Relaxed structures from a DFT study of an N vacancy near the interface of SiO2 on the polar faces of GaN

They can include metastable forms and reference structures, such as a clean host or a free molecule. Learned potentials proposed many of the starting structures, and made any amorphous part.

A periodic cell (Ga158H12N149O146Si66, charge -2, net moment 1 μB), relaxed in HSE06:
531
Lattice="11.0371 11.4701 0 -11.9201 11.4701 0 0.483 -0.349 25.1699" pbc="T T T"
N -9.169 8.868 0.439
N 2.303 8.865 0.447
N -3.015 7.224 0.516
N -3.459 18.696 0.497
N -6.877 11.134 0.615
N 4.595 11.13 0.61
N -2.095 4.202 0.704
N 3.227 5.751 0.722
N 0.12 6.497 0.73
N -6.061 8.03 0.698
N 5.411 8.029 0.689
N -2.536 15.67 0.695
N -5.668 16.368 0.742
N 5.809 16.367 0.748
N 2.789 17.216 0.714
N -0.317 17.964 0.715
N -0.767 9.583 0.839
N 7.72 10.372 0.836
N -1.203 21.057 0.816
N -1.162 1.211 0.902
N 1.015 3.49 0.855
N -3.754 10.369 0.854
N 1.448 11.944 0.864
N -10.022 11.955 0.851
N -1.605 12.678 0.914
N -4.719 13.413 0.905
N 6.758 13.413 0.898
N 0.575 14.951 0.852
N -7.803 14.212 0.968
N 3.672 14.206 0.974
Ga -7.399 9.369 1.229
Ga 4.076 9.365 1.229
Ga -1.659 19.227 1.244
Ga -3.463 5.451 1.272
Ga 1.884 7.078 1.278
Ga -1.22 7.755 1.27
Ga -4.275 8.565 1.339
Ga 7.201 8.565 1.322
Ga -10.443 10.111 1.317
Ga 1.031 10.104 1.336
Ga -3.902 16.923 1.262
Ga 1.447 18.549 1.26
Ga -2.501 2.45 1.441
Ga 2.77 4.013 1.446
Ga -0.354 4.756 1.374
Ga 5.003 6.219 1.377
Ga -5.155 11.603 1.402
Ga 6.318 11.601 1.39
Ga -8.193 12.375 1.364
Ga 3.28 12.368 1.366
Ga -2.941 13.924 1.447
Ga 2.325 15.481 1.444
Ga -0.794 16.223 1.36
Ga 4.56 17.689 1.378
Ga 0.567 1.725 1.499
Ga -2.022 10.909 1.507
Ga 9.455 10.909 1.481
Ga 0.123 13.191 1.513
Ga -6.035 14.676 1.533
Ga 5.442 14.672 1.532
N -7.377 9.339 3.221
N 4.095 9.333 3.221
N -3.856 16.983 3.242
N 1.471 18.537 3.228
N -1.661 19.267 3.22
N -0.33 4.742 3.324
N -3.417 5.516 3.257
N -6.486 6.275 3.313
N 4.992 6.272 3.31
N 1.902 7.063 3.254
N -1.225 7.795 3.252
N -4.283 8.557 3.286
N 7.192 8.553 3.263
N -10.442 10.093 3.266
N 1.024 10.085 3.291
N 6.311 11.607 3.34
N -8.229 12.384 3.334
N 3.24 12.374 3.338
N -0.771 16.205 3.306
N 0.587 1.699 3.412
N -2.527 2.458 3.386
N 2.773 3.996 3.373
N -2.058 10.866 3.425
N 9.416 10.87 3.395
N -5.16 11.612 3.356
N 0.143 13.165 3.427
N -2.964 13.928 3.391
N -6.043 14.682 3.44
N 5.432 14.678 3.439
N 2.328 15.467 3.372
Ga 0.124 6.54 3.913
Ga -2.97 7.279 3.947
Ga -6.06 8.068 3.931
Ga 5.422 8.064 3.929
Ga -9.123 8.831 3.926
Ga 2.355 8.831 3.94
Ga -0.309 18.008 3.876
Ga -3.406 18.75 3.923
Ga -1.171 21.04 3.919
Ga -1.187 1.188 4.019
Ga 1.005 3.492 4.003
Ga -2.102 4.258 3.968
Ga -5.16 5.014 3.987
Ga 3.225 5.788 3.959
Ga -0.736 9.561 3.961
Ga -3.838 10.336 3.989
Ga 7.639 10.329 3.964
Ga -6.927 11.1 3.971
Ga 4.55 11.092 3.969
Ga -9.999 11.872 3.96
Ga 1.472 11.865 3.976
Ga -1.632 12.663 4.04
Ga -4.721 13.395 4.027
Ga 6.752 13.382 4.016
Ga -7.824 14.173 4.015
Ga 3.647 14.165 4.005
Ga 0.558 14.964 4.006
Ga -2.541 15.732 3.969
Ga -5.595 16.489 3.989
Ga 2.778 17.264 3.95
N -0.286 17.998 5.819
N -1.155 21.072 5.849
N 1.004 3.48 5.927
N -2.106 4.261 5.912
N -5.17 5.014 5.928
N 3.238 5.778 5.897
N 0.13 6.538 5.878
N -2.971 7.292 5.903
N -6.044 8.065 5.896
N 5.437 8.059 5.889
N -9.114 8.837 5.878
N 2.359 8.84 5.893
N -0.732 9.576 5.909
N -3.835 10.341 5.939
N 7.639 10.331 5.903
N -6.921 11.107 5.928
N 4.556 11.097 5.924
N -10.008 11.883 5.9
N 1.458 11.866 5.923
N 6.737 13.389 5.945
N 3.646 14.173 5.946
N 0.559 14.949 5.933
N -2.542 15.735 5.908
N -5.601 16.493 5.925
N 2.796 17.256 5.888
N -3.394 18.767 5.864
N -1.187 1.185 5.955
N -1.633 12.654 5.979
N -4.731 13.408 5.957
N -7.824 14.187 5.957
Ga -0.328 4.745 6.534
Ga 1.913 7.05 6.51
Ga -1.206 7.806 6.544
Ga -10.444 10.105 6.542
Ga 9.412 10.834 6.524
Ga 8.501 13.934 6.537
Ga 2.322 15.484 6.54
Ga -0.772 16.239 6.53
Ga 1.46 18.522 6.514
Ga -1.607 19.285 6.465
Ga 0.6 1.686 6.563
Ga 2.76 4.009 6.563
Ga -3.423 5.523 6.598
Ga -6.49 6.287 6.578
Ga 5 6.284 6.589
Ga -4.286 8.565 6.582
Ga 7.211 8.551 6.576
Ga -7.36 9.326 6.577
Ga 4.129 9.315 6.583
Ga 1.022 10.091 6.575
Ga -2.059 10.845 6.571
Ga -5.154 11.624 6.586
Ga 6.33 11.595 6.583
Ga -8.257 12.387 6.56
Ga 3.223 12.371 6.553
Ga 0.153 13.158 6.576
Ga -2.969 13.954 6.571
Ga -6.042 14.715 6.582
Ga 5.427 14.694 6.56
Ga -3.85 17.015 6.606
N -1.542 19.323 8.348
N 1.927 7.051 8.431
N 1.489 18.524 8.442
N 0.607 1.678 8.513
N 2.721 4.017 8.496
N -0.34 4.725 8.471
N -6.481 6.283 8.536
N 4.996 6.272 8.541
N -1.218 7.81 8.49
N 7.22 8.545 8.514
N -4.277 8.571 8.541
N -7.337 9.327 8.544
N 4.138 9.313 8.546
N -10.41 10.134 8.49
N 1.02 10.097 8.539
N -2.041 10.84 8.518
N 9.418 10.834 8.455
N -5.143 11.632 8.535
N 6.341 11.594 8.534
N -8.259 12.397 8.501
N 3.219 12.374 8.498
N 0.168 13.152 8.532
N 8.476 13.938 8.456
N -2.982 13.953 8.496
N -6.051 14.722 8.523
N 5.415 14.7 8.501
N 2.305 15.501 8.465
N -0.783 16.231 8.459
N -3.87 17.026 8.541
N -3.448 5.522 8.556
Ga 0.158 6.529 9.001
Ga 9.82 12.647 9.003
Ga -2.11 4.227 9.128
Ga 2.342 8.801 9.139
Ga -6.923 11.15 9.125
Ga 4.563 11.126 9.131
Ga -1.656 12.672 9.071
Ga 6.728 13.403 9.136
Ga -7.85 14.221 9.07
Ga 3.615 14.207 9.051
Ga 0.546 14.989 9.118
Ga -0.296 18.029 9.055
Ga 1.893 20.283 9.13
Ga -1.138 21.067 9.107
Ga 0.976 3.466 9.186
Ga 3.224 5.78 9.178
Ga -2.969 7.294 9.204
Ga -6.015 8.035 9.216
Ga 5.502 8.021 9.229
Ga -0.729 9.558 9.213
Ga 7.691 10.289 9.213
Ga -3.804 10.357 9.186
Ga -9.997 11.885 9.22
Ga 1.485 11.866 9.198
Ga -4.735 13.442 9.17
Ga -2.557 15.753 9.177
Ga 5.822 16.458 9.245
Ga 2.773 17.263 9.179
Ga -5.608 16.49 9.281
Ga -3.269 18.813 9.263
N 0.202 6.523 10.864
N 9.764 12.674 10.874
N -7.939 14.232 10.949
N 3.548 14.236 10.927
N -1.664 12.696 10.975
N -0.322 18.05 10.951
N -2.142 4.215 11.061
N 3.187 5.76 11.096
N 2.345 8.817 11.08
N -3.745 10.375 11.122
N 4.534 11.142 11.11
N -6.942 11.16 11.096
N -4.775 13.43 11.12
N 6.676 13.389 11.08
N 0.487 14.977 11.076
N -2.628 15.782 11.089
N 2.753 17.27 11.095
N 1.927 20.283 11.072
N -1.076 21.112 11.065
N 0.877 3.428 11.199
N -2.982 7.277 11.182
N 5.437 8.029 11.22
N -6.003 8.054 11.238
N -0.697 9.492 11.217
N 7.744 10.245 11.166
N -9.982 11.9 11.273
N 1.496 11.891 11.271
N -5.739 16.407 11.286
N 5.758 16.426 11.258
Ga -1.848 19.268 11.369
Ga 4.117 9.329 11.456
Ga -7.361 9.352 11.462
Ga 0.081 13.17 11.47
Ga -0.391 4.844 11.596
Ga 9.518 10.897 11.619
Ga -0.851 16.327 11.645
Ga 0.413 1.56 11.683
Ga -1.141 7.613 11.652
Ga -1.956 10.911 11.728
Ga 6.384 11.546 11.702
Ga -5.12 11.637 11.723
Ga -8.175 12.522 11.728
Ga 3.323 12.526 11.727
Ga 8.464 13.885 11.653
Ga -6.203 14.589 11.726
Ga 5.278 14.572 11.707
Ga 2.699 3.994 11.78
Ga -3.474 5.454 11.772
Ga 1.877 7.012 11.77
Ga -3.001 13.991 11.766
Ga 2.263 15.498 11.751
Ga 1.369 18.496 11.8
Ga 4.886 6.261 11.938
Ga -4.22 8.633 11.895
Ga 1.066 10.047 11.913
Ga 0.634 21.516 11.871
Ga -4.023 17.145 11.995
Ga 4.431 17.74 11.966
Ga 7.309 8.244 12.134
O -0.864 6.042 13.055
O 10.506 11.8 13.149
O -7.046 13.492 13.204
O 4.386 13.528 13.198
H 2.692 3.92 13.311
H 1.66 6.95 13.285
O -1.188 11.438 13.33
H 2.251 15.376 13.275
H 1.271 18.431 13.319
O -5.361 11.218 13.438
O 8.531 13.505 13.423
O -0.823 16.613 13.426
O 6.2 11.436 13.47
O -2.968 13.376 13.478
O -3.298 5.279 13.562
O 1.481 9.745 13.647
O -3.508 16.428 13.582
O 0.982 21.191 13.624
O -4.082 8.926 13.696
O 4.761 6.351 13.779
O 7.21 8.988 13.801
O 4.273 17.793 13.8
Si -1.88 5.568 14.24
Si 9.385 12.403 14.22
Si -2.182 12.257 14.333
Si -2.124 16.687 14.346
Si -4.504 10.307 14.444
Si 7.017 10.445 14.43
O 8.483 11.152 14.734
Si -6.958 13.839 14.809
Si 4.43 13.91 14.796
O 3.148 8.056 14.95
Si -9.163 9.448 14.915
Si 2.362 9.468 14.946
O -5.803 14.988 14.913
O 5.542 15.108 14.881
O 2.684 19.519 14.945
O -1.317 4.258 14.975
O -8.033 10.621 14.952
O 3.51 10.623 14.981
O -3.196 11.14 14.955
Si 3.926 6.649 15.121
Si 3.402 18.085 15.129
O -2.209 18.104 15.192
O 2.806 5.47 15.341
O -1.899 6.81 15.28
O -8.397 14.374 15.315
O 2.967 14.387 15.28
O 2.255 16.928 15.339
O -0.878 1.669 15.438
O -1.326 12.973 15.516
O -2.005 15.553 15.479
O 0.987 3.479 15.699
O -5.521 10.118 15.708
O -6.549 12.593 15.741
O 6.076 10.364 15.765
O 4.863 12.708 15.77
Si -0.582 3.185 15.923
Si 2.502 3.996 15.924
O 0.458 14.867 15.859
O -4.162 5.822 16.032
Si -6.84 11.015 15.974
Si 4.669 11.115 16
Si 1.957 15.458 15.951
O -4.493 17.172 16.029
Si -1.079 14.446 16.148
Si -5.099 15.661 16.211
Si 6.298 15.758 16.158
O 1.477 9.534 16.289
O 1.034 20.989 16.28
Si -3.004 6.911 16.439
Si -3.298 18.255 16.364
O 4.804 6.743 16.526
O -6.769 6.686 16.551
O 8.272 8.369 16.6
O -3.338 8.482 16.689
O 7.449 14.747 16.659
O -1.028 9.831 16.878
O -4.08 14.604 16.879
O -1.44 21.314 16.876
O -6.304 15.857 17.288
O 5.184 15.854 17.335
O -1.148 3.302 17.457
O 2.65 4.056 17.51
Si 9.002 9.536 17.46
Si -2.504 9.613 17.512
Si 0.454 9.561 17.505
O -7.34 10.758 17.49
O 4.146 10.81 17.502
O 2.233 15.544 17.522
Si 0.032 21.032 17.506
O 8.061 10.84 17.656
O -1.59 14.434 17.711
Si 5.294 5.881 17.829
O -3.406 10.931 17.767
O -2.755 17.812 17.834
O -2.399 6.408 17.854
Si 4.799 17.341 17.869
Si -2.684 3.145 18.004
Si -3.147 14.517 18.205
O 0.51 8.145 18.318
O 0.076 19.62 18.322
O -10.564 10.769 18.515
O 0.87 10.77 18.521
O -4.899 6.373 18.698
O 6.633 6.36 18.656
O 8.094 13.205 18.734
Si 2.766 4.824 18.901
O 4.088 5.766 18.904
Si 7.535 11.703 18.934
Si 2.29 16.291 18.927
O -2.133 9.128 19.021
O 9.341 9.109 18.995
Si -7.12 11.222 19.019
Si 4.394 11.268 19.028
O 3.617 17.227 18.963
Si -3.755 17.372 19.033
O -3.145 4.289 19.071
Si -3.365 5.9 19.052
Si -3.987 11.676 19.098
O 5.948 11.68 19.12
O -3.504 13.204 19.06
O 1.477 5.767 19.161
O -5.571 11.584 19.197
O -3.536 15.771 19.169
O 0.994 17.228 19.167
O -7.955 12.589 19.278
O 3.539 12.616 19.316
Si 0.99 7.249 19.581
Si 0.529 18.717 19.588
O 2.874 3.616 19.953
O -7.545 9.995 20.006
O 3.978 10.03 20.015
Si -10.755 11.282 20.045
O 2.392 15.086 19.978
Si 0.705 11.284 20.053
O 2.263 7.985 20.248
O 1.642 1.338 20.311
Si 9.404 10.055 20.314
O 8.119 11.023 20.292
O 1.182 12.809 20.308
Si -8.81 13.531 20.286
Si 2.647 13.536 20.311
O 1.808 19.424 20.272
O -2.873 6.541 20.447
Si -2.07 10.027 20.371
O -3.397 10.933 20.42
O 10.65 11.077 20.412
O -3.322 18.074 20.418
O -0.84 11.07 20.458
O -0.242 7.04 20.638
O -0.702 18.551 20.646
Si -8.672 9.309 20.948
Si 2.831 9.333 20.938
O -9.892 10.363 21.049
O 1.607 10.381 21.038
Si -1.702 7.285 21.284
Si -2.167 18.807 21.272
O -1.953 8.873 21.475
O -2.436 20.397 21.453
O -7.96 13.642 21.653
O 3.48 13.652 21.689
O 4.904 11.52 22.347
O -6.566 11.51 22.354
O -8.251 8.909 22.469
O 3.224 8.917 22.464
O -1.833 6.72 22.823
Si -7.085 12.951 22.801
Si 4.378 12.952 22.814
O -2.288 18.219 22.802
O -5.741 8.969 23.424
O 5.72 8.969 23.416
O 4.929 4.497 23.505
O 1.122 7.654 23.534
O 4.496 15.974 23.491
O -0.859 16.083 23.54
O 0.677 19.132 23.536
O -1.68 2.244 23.614
O -3.113 4.407 23.641
O -0.411 4.602 23.552
O 2.337 5.054 23.57
O -5.879 13.727 23.559
O -2.116 13.716 23.611
O 5.586 13.725 23.573
O -3.554 15.884 23.633
O 1.903 16.533 23.556
O 1.129 1.19 23.739
O -4.495 6.579 23.667
O 6.971 6.578 23.656
O 0.687 12.657 23.75
O 4.274 6.926 23.813
O -3.138 8.647 23.828
Si 2.293 8.703 23.794
O 8.318 8.651 23.817
Ga -5.867 10.709 23.796
O -1.563 10.664 23.84
Ga 5.602 10.709 23.788
O 9.908 10.666 23.828
O -4.123 11.23 23.823
O 7.346 11.231 23.803
O 3.846 18.397 23.817
Si 1.852 20.176 23.796
Ga 0.773 5.902 23.944
Si -2.942 7.063 23.946
O -9.807 10.215 23.878
O 1.661 10.207 23.884
O -8.217 12.526 23.95
Ga 0.334 17.375 23.93
Si -3.396 18.536 23.932
O 3.261 12.506 23.97
Si -2.122 15.251 24.044
Ga -5.313 15.484 23.965
Ga 6.164 15.482 23.971
Ga -0.616 0.903 24.104
Si -1.681 3.778 24.053
Si 3.784 5.396 24.1
Si -5.732 7.571 24.102
Si 5.735 7.57 24.095
Ga -1.059 12.374 24.113
Si 3.35 16.868 24.091
Si 8.444 10.18 24.242
Si -3.025 10.177 24.259
Si -9.595 11.763 24.267
Si 1.876 11.752 24.279
H 1.509 3.092 25.003
H -0.338 9.356 24.994
H 7.212 13.029 25.045
H 1.071 14.538 25.001
H -0.773 20.829 24.971
H -4.264 13.027 25.051
H -7.244 13.88 25.124
H 4.235 13.872 25.131
